Relaxed structures: Fe3Pt4Cu

The amount of Cr in Fe3Pt4Cu was varied, by putting it in place of one Fe atom (site 1 of 2) in cells of 32 and 16 atoms. In each cell the atoms and the lattice relaxed.

Fe3Pt4Cu (P4/mmm), spin-polarized, relaxed in HISS:
{"group": "P4/mmm", "cell": {"a": 2.82, "c": 14.463}, "sites": [["Cu", "1b", 0, 0, 0.5], ["Fe", "1a", 0, 0, 0], ["Fe", "2g", 0, 0, 0.255], ["Pt", "2h", 0.5, 0.5, 0.1267], ["Pt", "2h", 0.5, 0.5, 0.3792]]}

Cr substituting for Fe (site 1 of 2) in Fe3Pt4Cu (P4/mmm), 8.33% Cr, spin-polarized, relaxed in PBEsol (doubtful):
{"group": "I4/mmm", "cell": {"a": 5.429, "c": 29.097}, "sites": [["Cr", "2a", 0, 0, 0], ["Cu", "4d", 0, 0.5, 0.25], ["Cu", "4e", 0, 0, 0.25], ["Fe", "2b", 0, 0, 0.5], ["Fe", "4c", 0, 0.5, 0], ["Fe", "4e", 0, 0, 0.1268], ["Fe", "4e", 0, 0, 0.3736], ["Fe", "8g", 0, 0.5, 0.1265], ["Pt", "16m", 0.2492, 0.2492, 0.0627], ["Pt", "16m", 0.25, 0.25, 0.3126]]}

Cr substituting for Fe (site 1 of 2) in Fe3Pt4Cu (P4/mmm), 8.33% Cr, spin-polarized, relaxed in r2SCAN (doubtful):
{"group": "I4/mmm", "cell": {"a": 5.517, "c": 29.148}, "sites": [["Cr", "2a", 0, 0, 0], ["Cu", "4d", 0, 0.5, 0.25], ["Cu", "4e", 0, 0, 0.25], ["Fe", "2b", 0, 0, 0.5], ["Fe", "4c", 0, 0.5, 0], ["Fe", "4e", 0, 0, 0.1267], ["Fe", "4e", 0, 0, 0.3733], ["Fe", "8g", 0, 0.5, 0.1269], ["Pt", "16m", 0.2495, 0.2495, 0.4369], ["Pt", "16m", 0.2499, 0.2499, 0.3116]]}

Cr substituting for Fe (site 1 of 2) in Fe3Pt4Cu (P4/mmm), 16.7% Cr, spin-polarized, relaxed in PBEsol (doubtful):
{"group": "I4/mmm", "cell": {"a": 3.826, "c": 29.279}, "sites": [["Cr", "2a", 0, 0, 0], ["Cu", "4e", 0, 0, 0.2499], ["Fe", "2b", 0, 0, 0.5], ["Fe", "4e", 0, 0, 0.1268], ["Fe", "4e", 0, 0, 0.3734], ["Pt", "8g", 0, 0.5, 0.0626], ["Pt", "8g", 0, 0.5, 0.1874]]}

Cr substituting for Fe (site 1 of 2) in Fe3Pt4Cu (P4/mmm), 16.7% Cr, spin-polarized, relaxed in r2SCAN (doubtful):
{"group": "I4/mmm", "cell": {"a": 3.913, "c": 29.088}, "sites": [["Cr", "2a", 0, 0, 0], ["Cu", "4e", 0, 0, 0.2501], ["Fe", "2b", 0, 0, 0.5], ["Fe", "4e", 0, 0, 0.1268], ["Fe", "4e", 0, 0, 0.3726], ["Pt", "8g", 0, 0.5, 0.0631], ["Pt", "8g", 0, 0.5, 0.1884]]}
